Relaxed structures: P-4m2 InGaSb2(001) [zincblende (100)] on P4mm PbTiO3(100)

4 cells of InGaSb2(001) on 5 of PbTiO3(100), with [010] along [02-1]; the film is strained by +4.0% and −2.0% in the plane and −0.9% along its normal. The learned potential PET-MAD placed the film on the substrate, for up to three pairs of terminations. DFT then relaxed up to 6 Å on each side of the interface, with the rest of the substrate held and the rest of the film rigid, and the same atoms of each slab alone.

The strained slab of P-4m2 InGaSb2(001) [zincblende (100)] alone (16 Ga, 16 In and 32 Sb atoms), relaxed in r2SCAN+rVV10:
64
Lattice="-7.7907 4.1329 0 -3.8953 -8.2659 0 0 0 35.84" pbc="T T F"
Sb -4.485 -5.699 6.63
Ga -6.726 -4.529 6.62
Sb -8.966 -3.36 6.63
Sb -3.124 -1.294 6.63
Sb -6.433 0.5 6.63
Ga -8.674 1.67 6.62
In -3.807 -3.496 8.399
In -7.702 -1.429 8.383
In -1.858 0.638 8.382
In -5.754 2.704 8.399
Sb -5.76 -2.463 10.134
Sb -9.643 -0.394 10.134
Sb -3.8 1.673 10.134
Sb -7.707 3.736 10.134
Ga -6.726 -4.529 11.574
Ga -10.621 -2.463 11.574
Ga -4.778 -0.396 11.574
Ga -8.673 1.67 11.574
Sb -4.779 -5.563 13.075
Sb -8.675 -3.496 13.075
Sb -2.832 -1.43 13.075
Sb -6.727 0.636 13.075
In -3.807 -3.496 14.73
In -7.702 -1.429 14.73
In -1.859 0.637 14.73
In -5.754 2.704 14.73
Sb -5.755 -2.461 16.46
Sb -9.65 -0.395 16.46
Sb -3.807 1.671 16.46
Sb -7.702 3.738 16.46
Ga -6.726 -4.529 17.907
Ga -10.621 -2.463 17.907
Ga -4.778 -0.396 17.907
Ga -8.673 1.67 17.907
Sb -4.779 -5.563 19.407
Sb -8.675 -3.496 19.407
Sb -2.832 -1.43 19.407
Sb -6.727 0.636 19.407
In -3.807 -3.496 21.063
In -7.702 -1.429 21.063
In -1.859 0.637 21.063
In -5.754 2.704 21.063
Sb -5.755 -2.461 22.793
Sb -9.65 -0.395 22.793
Sb -3.807 1.671 22.793
Sb -7.702 3.738 22.793
Ga -6.726 -4.529 24.239
Ga -10.621 -2.463 24.239
Ga -4.778 -0.396 24.239
Ga -8.673 1.67 24.239
Sb -4.774 -5.555 25.726
Sb -8.677 -3.501 25.726
Sb -2.834 -1.435 25.726
Sb -6.722 0.644 25.726
In -3.806 -3.495 27.416
In -7.7 -1.428 27.39
In -1.857 0.638 27.39
In -5.753 2.705 27.416
Sb -5.863 -2.652 29.212
Ga -10.614 -2.459 29.199
Ga -4.771 -0.392 29.199
Sb -9.531 -0.194 29.211
Sb -3.688 1.872 29.211
Sb -7.811 3.547 29.212

The interface (16 Ga, 16 In, 75 O, 25 Pb, 32 Sb and 25 Ti atoms), relaxed in r2SCAN+rVV10:
189
Lattice="-7.7907 4.1329 0 -3.8953 -8.2659 0 0 0 56" pbc="T T F"
O -5.845 -5.685 6.745
O -9.741 -1.552 6.745
O -5.845 -1.552 6.745
O -1.95 -1.552 6.745
O -5.845 2.581 6.745
Pb -7.781 -4.306 6.757
Pb -3.886 -4.306 6.757
Pb -7.781 -0.173 6.757
Pb -3.886 -0.173 6.757
Pb -7.781 3.959 6.757
Ti -5.839 -6.052 8.593
O -7.793 -5.687 8.625
O -3.898 -5.687 8.625
O -9.745 -3.694 8.606
O -5.849 -3.694 8.606
O -1.954 -3.694 8.606
Ti -9.735 -1.919 8.593
Ti -5.839 -1.919 8.593
Ti -1.944 -1.919 8.593
O -7.793 -1.554 8.625
O -3.898 -1.554 8.625
O -5.849 0.439 8.606
O -1.954 0.439 8.606
Ti -5.839 2.214 8.593
O -7.793 2.578 8.625
O -5.847 -5.707 10.597
Pb -7.783 -4.147 10.621
Pb -3.887 -4.147 10.621
O -9.742 -1.575 10.597
O -5.847 -1.575 10.597
O -1.951 -1.575 10.597
Pb -7.783 -0.014 10.621
Pb -3.887 -0.015 10.621
O -5.847 2.558 10.597
Pb -7.783 4.118 10.621
Ti -5.843 -6.035 12.531
O -7.791 -5.723 12.531
O -3.895 -5.723 12.531
O -9.738 -3.69 12.531
O -5.843 -3.69 12.531
O -1.948 -3.69 12.531
Ti -9.738 -1.902 12.531
Ti -5.843 -1.902 12.531
Ti -1.948 -1.902 12.531
O -7.791 -1.59 12.531
O -3.895 -1.59 12.531
O -5.843 0.443 12.531
O -1.948 0.443 12.531
Ti -5.843 2.231 12.531
O -7.791 2.542 12.531
Pb -3.895 -8.25 14.479
O -5.843 -5.723 14.479
Pb -7.791 -4.117 14.479
Pb -3.895 -4.117 14.479
O -9.738 -1.59 14.479
O -5.843 -1.59 14.479
O -1.948 -1.59 14.479
Pb -7.791 0.016 14.479
Pb -3.895 0.016 14.479
O -5.843 2.542 14.479
Ti -5.843 -6.035 16.426
O -7.791 -5.723 16.426
O -3.895 -5.723 16.426
O -9.738 -3.69 16.426
O -5.843 -3.69 16.426
O -1.948 -3.69 16.426
Ti -9.738 -1.902 16.426
Ti -5.843 -1.902 16.426
Ti -1.948 -1.902 16.426
O -7.791 -1.59 16.426
O -3.895 -1.59 16.426
O -5.843 0.443 16.426
O -1.948 0.443 16.426
Ti -5.843 2.231 16.426
O -7.791 2.542 16.426
Pb -3.895 -8.25 18.374
O -5.843 -5.723 18.374
Pb -7.791 -4.117 18.374
Pb -3.895 -4.117 18.374
O -9.738 -1.59 18.374
O -5.843 -1.59 18.374
O -1.948 -1.59 18.374
Pb -7.791 0.016 18.374
Pb -3.895 0.016 18.374
O -5.843 2.542 18.374
O -3.906 -5.745 20.225
Ti -5.819 -6.015 20.332
O -9.751 -3.698 20.3
O -5.85 -3.667 20.304
O -1.919 -3.681 20.324
Ti -9.792 -1.919 20.287
Ti -5.849 -1.9 20.315
Ti -1.958 -1.9 20.286
O -3.869 -1.591 20.308
O -5.829 0.462 20.317
Ti -5.825 2.238 20.31
O -7.778 2.537 20.3
O -7.796 -5.707 20.366
O -7.801 -1.582 20.363
O -1.939 0.47 20.376
Pb -7.882 0.136 22.119
O -9.926 -1.684 22.224
O -5.777 -5.633 22.279
Pb -11.618 -4.07 22.281
O -5.737 -1.607 22.265
O -1.833 -1.641 22.269
O -5.884 2.525 22.339
Pb -7.81 -4.147 22.398
Pb -3.844 0.015 22.371
Pb -4.098 -3.888 22.507
O -7.92 -1.648 23.919
O -1.87 -3.737 23.974
Ti -9.898 -1.719 24.045
O -1.823 0.389 23.975
O -7.724 -5.854 24.075
Ti -1.855 -1.957 24.108
Ti -6.165 -1.693 24.128
Ti -5.824 -6.159 24.172
O -5.79 0.319 24.192
Ti -5.764 2.069 24.211
O -3.972 -5.599 24.291
O -9.895 -3.49 24.416
O -5.779 -3.461 24.378
O -3.649 -1.653 24.421
O -7.682 2.498 24.517
In -10.967 -4.316 26.202
In -4.523 -2.768 26.262
Sb -8.682 -5.711 27.084
Sb -6.873 -1.338 27.059
Sb -5.41 -7.196 27.17
Sb -2.255 -3.863 27.265
Ga -7.771 -3.495 28.501
Ga -1.979 -1.401 28.583
Ga -5.869 0.644 28.638
Ga -3.873 -5.537 28.717
Sb -5.868 -4.485 30.133
Sb -9.69 -2.503 30.128
Sb -3.918 -0.394 30.136
Sb -7.803 1.721 30.131
In -6.814 -6.585 31.781
In -10.709 -4.518 31.781
In -4.866 -2.452 31.781
In -8.762 -0.385 31.781
Sb -4.867 -7.617 33.511
Sb -8.762 -5.55 33.511
Sb -2.919 -3.484 33.511
Sb -6.814 -1.417 33.511
Ga -3.89 -5.552 34.958
Ga -7.785 -3.485 34.958
Ga -1.942 -1.419 34.958
Ga -5.837 0.648 34.958
Sb -5.839 -4.519 36.458
Sb -9.734 -2.452 36.458
Sb -3.891 -0.386 36.458
Sb -7.786 1.681 36.458
In -6.814 -6.585 38.114
In -10.709 -4.518 38.114
In -4.866 -2.452 38.114
In -8.762 -0.385 38.114
Sb -4.867 -7.617 39.844
Sb -8.762 -5.55 39.844
Sb -2.919 -3.484 39.844
Sb -6.814 -1.417 39.844
Ga -3.89 -5.552 41.29
Ga -7.785 -3.485 41.29
Ga -1.942 -1.419 41.29
Ga -5.837 0.648 41.29
Sb -5.839 -4.519 42.791
Sb -9.734 -2.452 42.791
Sb -3.891 -0.386 42.791
Sb -7.786 1.681 42.791
In -6.814 -6.585 44.446
In -10.709 -4.518 44.446
In -4.866 -2.452 44.446
In -8.762 -0.385 44.446
Sb -4.886 -7.614 46.166
Sb -8.74 -5.555 46.163
Sb -2.897 -3.488 46.163
Sb -6.834 -1.414 46.166
Ga -3.896 -5.549 47.64
Ga -5.844 0.651 47.64
Ga -7.794 -3.483 47.658
Ga -1.951 -1.417 47.658
Sb -5.649 -4.15 49.212
Sb -9.929 -2.805 49.211
Sb -4.086 -0.738 49.211
Sb -7.596 2.049 49.212
In -6.819 -6.576 49.28
In -8.766 -0.377 49.28

The strained slab of P-4m2 InGaSb2(001) [zincblende (100)] alone (16 Ga, 16 In and 32 Sb atoms), relaxed in r2SCAN+rVV10:
64
Lattice="-7.7907 4.1329 0 -3.8953 -8.2659 0 0 0 35.84" pbc="T T F"
In -10.697 -4.5 6.653
In -4.854 -2.433 6.653
Sb -5.307 -7.376 6.874
Sb -8.296 -5.756 6.875
Sb -2.452 -3.689 6.875
Sb -7.254 -1.176 6.874
Ga -3.879 -5.533 8.425
Ga -7.775 -3.466 8.431
Ga -1.932 -1.399 8.431
Ga -5.827 0.666 8.425
Sb -5.815 -4.482 9.972
Sb -9.735 -2.45 9.972
Sb -3.892 -0.384 9.972
Sb -7.763 1.717 9.972
In -6.803 -6.565 11.623
In -10.698 -4.499 11.623
In -4.855 -2.432 11.623
In -8.751 -0.366 11.623
Sb -4.856 -7.597 13.353
Sb -8.751 -5.531 13.353
Sb -2.908 -3.464 13.353
Sb -6.803 -1.398 13.353
Ga -3.879 -5.532 14.799
Ga -7.774 -3.466 14.799
Ga -1.931 -1.399 14.799
Ga -5.826 0.667 14.799
Sb -5.828 -4.499 16.3
Sb -9.723 -2.433 16.3
Sb -3.88 -0.366 16.3
Sb -7.775 1.7 16.3
In -6.803 -6.565 17.956
In -10.698 -4.499 17.956
In -4.855 -2.432 17.956
In -8.751 -0.366 17.956
Sb -4.856 -7.597 19.686
Sb -8.751 -5.531 19.686
Sb -2.908 -3.464 19.686
Sb -6.803 -1.398 19.686
Ga -3.879 -5.532 21.132
Ga -7.774 -3.466 21.132
Ga -1.931 -1.399 21.132
Ga -5.826 0.667 21.132
Sb -5.828 -4.499 22.633
Sb -9.723 -2.433 22.633
Sb -3.88 -0.366 22.633
Sb -7.775 1.7 22.633
In -6.803 -6.565 24.288
In -10.698 -4.499 24.288
In -4.855 -2.432 24.288
In -8.751 -0.366 24.288
Sb -4.875 -7.594 26.008
Sb -8.729 -5.535 26.005
Sb -2.886 -3.469 26.005
Sb -6.823 -1.395 26.008
Ga -3.885 -5.529 27.482
Ga -7.783 -3.464 27.5
Ga -1.94 -1.398 27.5
Ga -5.833 0.67 27.482
In -6.808 -6.556 29.122
Sb -5.638 -4.131 29.054
Sb -9.918 -2.785 29.052
Sb -4.075 -0.719 29.052
In -8.755 -0.357 29.122
Sb -7.585 2.069 29.054

The interface (16 Ga, 16 In, 75 O, 25 Pb, 32 Sb and 25 Ti atoms), relaxed in r2SCAN+rVV10:
189
Lattice="-7.7907 4.1329 0 -3.8953 -8.2659 0 0 0 57.6" pbc="T T F"
O -7.788 -5.756 7.2
O -3.892 -5.756 7.2
O -7.788 -1.623 7.2
O -3.892 -1.623 7.2
O -7.788 2.51 7.2
O -9.738 -3.665 7.31
O -5.842 -3.665 7.31
O -1.947 -3.665 7.31
O -5.842 0.468 7.31
O -1.947 0.468 7.31
Ti -5.845 -6.03 7.388
Ti -9.741 -1.897 7.388
Ti -5.845 -1.897 7.388
Ti -1.95 -1.897 7.388
Ti -5.845 2.236 7.388
Pb -3.896 -8.19 9.053
Pb -7.791 -4.057 9.053
Pb -3.896 -4.057 9.053
Pb -7.791 0.076 9.053
Pb -3.896 0.076 9.053
O -5.843 -5.753 9.198
O -9.738 -1.62 9.198
O -5.843 -1.62 9.198
O -1.948 -1.62 9.198
O -5.843 2.512 9.198
Ti -5.849 -6.039 11.184
O -7.79 -5.717 11.161
O -3.894 -5.717 11.161
O -9.74 -3.671 11.164
O -5.845 -3.671 11.164
O -1.949 -3.671 11.164
Ti -9.745 -1.906 11.184
Ti -5.849 -1.906 11.184
Ti -1.954 -1.906 11.184
O -7.79 -1.584 11.161
O -3.894 -1.584 11.161
O -5.844 0.461 11.164
O -1.949 0.462 11.164
Ti -5.849 2.227 11.184
O -7.79 2.549 11.161
Pb -3.895 -8.25 13.097
O -5.843 -5.723 13.097
Pb -7.791 -4.117 13.097
Pb -3.895 -4.117 13.097
O -9.738 -1.59 13.097
O -5.843 -1.59 13.097
O -1.948 -1.59 13.097
Pb -7.791 0.016 13.097
Pb -3.895 0.016 13.097
O -5.843 2.542 13.097
Ti -5.843 -6.035 15.045
O -7.791 -5.723 15.045
O -3.895 -5.723 15.045
O -9.738 -3.69 15.045
O -5.843 -3.69 15.045
O -1.948 -3.69 15.045
Ti -9.738 -1.902 15.045
Ti -5.843 -1.902 15.045
Ti -1.948 -1.902 15.045
O -7.791 -1.59 15.045
O -3.895 -1.59 15.045
O -5.843 0.443 15.045
O -1.948 0.443 15.045
Ti -5.843 2.231 15.045
O -7.791 2.542 15.045
Pb -3.895 -8.25 16.992
O -5.843 -5.723 16.992
Pb -7.791 -4.117 16.992
Pb -3.895 -4.117 16.992
O -9.738 -1.59 16.992
O -5.843 -1.59 16.992
O -1.948 -1.59 16.992
Pb -7.791 0.016 16.992
Pb -3.895 0.016 16.992
O -5.843 2.542 16.992
Ti -5.843 -6.035 18.94
O -7.791 -5.723 18.94
O -3.895 -5.723 18.94
O -9.738 -3.69 18.94
O -5.843 -3.69 18.94
O -1.948 -3.69 18.94
Ti -9.738 -1.902 18.94
Ti -5.843 -1.902 18.94
Ti -1.948 -1.902 18.94
O -7.791 -1.59 18.94
O -3.895 -1.59 18.94
O -5.843 0.443 18.94
O -1.948 0.443 18.94
Ti -5.843 2.231 18.94
O -7.791 2.542 18.94
O -5.828 -5.744 20.917
Pb -7.801 -4.146 20.865
Pb -3.888 -4.131 20.858
O -9.765 -1.573 20.875
O -5.837 -1.583 20.861
O -1.964 -1.559 20.865
Pb -7.758 -0.006 20.856
Pb -3.894 0.004 20.867
Pb -0.004 0 20.855
O -5.823 2.556 20.869
O -9.744 -3.694 22.819
Ti -5.826 -1.98 22.838
Ti -9.73 -1.911 22.844
O -7.775 -1.578 22.778
O -3.902 -1.557 22.807
O -7.805 2.535 22.78
Ti -5.848 -5.996 22.885
O -7.779 -5.696 22.877
O -3.899 -5.71 22.94
O -5.808 -3.758 22.858
O -2.014 -3.703 22.87
Ti -1.94 -1.903 22.852
O -5.846 0.442 22.875
O -1.954 0.496 22.885
Ti -5.837 2.228 22.867
Pb -3.606 -4.185 24.73
Pb -7.957 -4.133 24.743
O -9.628 -1.555 24.706
O -5.844 -1.605 24.671
O -1.984 -1.556 24.683
Pb -7.67 -0.153 24.686
Pb -3.943 -0.182 24.74
O -5.89 2.619 24.699
Pb -7.811 3.998 24.712
O -5.896 -5.713 24.964
Ga -5.843 -5.903 26.82
Sb -3.598 -6.982 27.795
Sb -8.028 -4.829 27.906
Sb -2.179 -2.655 27.921
Sb -5.498 -0.902 27.971
Ga -7.724 0.315 28.032
In -2.915 -4.893 29.627
In -6.789 -2.917 29.612
In -0.919 -0.606 29.566
In -4.815 1.333 29.686
Sb -8.714 -1.781 31.34
Sb -6.819 2.388 31.345
Sb -4.831 -3.851 31.377
Sb -2.858 0.3 31.38
Ga -5.804 -5.902 32.805
Ga -9.699 -3.836 32.805
Ga -3.856 -1.769 32.805
Ga -7.752 0.297 32.805
Sb -3.858 -6.936 34.306
Sb -7.753 -4.87 34.306
Sb -1.91 -2.803 34.306
Sb -5.805 -0.737 34.306
In -2.885 -4.869 35.961
In -6.78 -2.802 35.961
In -0.937 -0.736 35.961
In -4.833 1.331 35.961
Sb -4.833 -3.835 37.691
Sb -8.729 -1.768 37.691
Sb -2.885 0.298 37.691
Sb -6.781 2.365 37.691
Ga -5.804 -5.902 39.137
Ga -9.699 -3.836 39.137
Ga -3.856 -1.769 39.137
Ga -7.752 0.297 39.137
Sb -3.858 -6.936 40.638
Sb -7.753 -4.87 40.638
Sb -1.91 -2.803 40.638
Sb -5.805 -0.737 40.638
In -2.885 -4.869 42.293
In -6.78 -2.802 42.293
In -0.937 -0.736 42.293
In -4.833 1.331 42.293
Sb -4.833 -3.835 44.023
Sb -8.729 -1.768 44.023
Sb -2.885 0.298 44.023
Sb -6.781 2.365 44.023
Ga -5.804 -5.902 45.469
Ga -9.699 -3.836 45.469
Ga -3.856 -1.769 45.469
Ga -7.752 0.297 45.469
Sb -3.853 -6.928 46.956
Sb -7.755 -4.875 46.956
Sb -1.912 -2.808 46.956
Sb -5.8 -0.729 46.956
In -2.884 -4.868 48.647
In -6.778 -2.801 48.62
In -0.935 -0.735 48.62
In -4.832 1.331 48.647
Sb -4.941 -4.025 50.442
Ga -9.693 -3.832 50.43
Ga -3.85 -1.765 50.43
Sb -8.609 -1.567 50.442
Sb -2.766 0.499 50.442
Sb -6.889 2.174 50.442
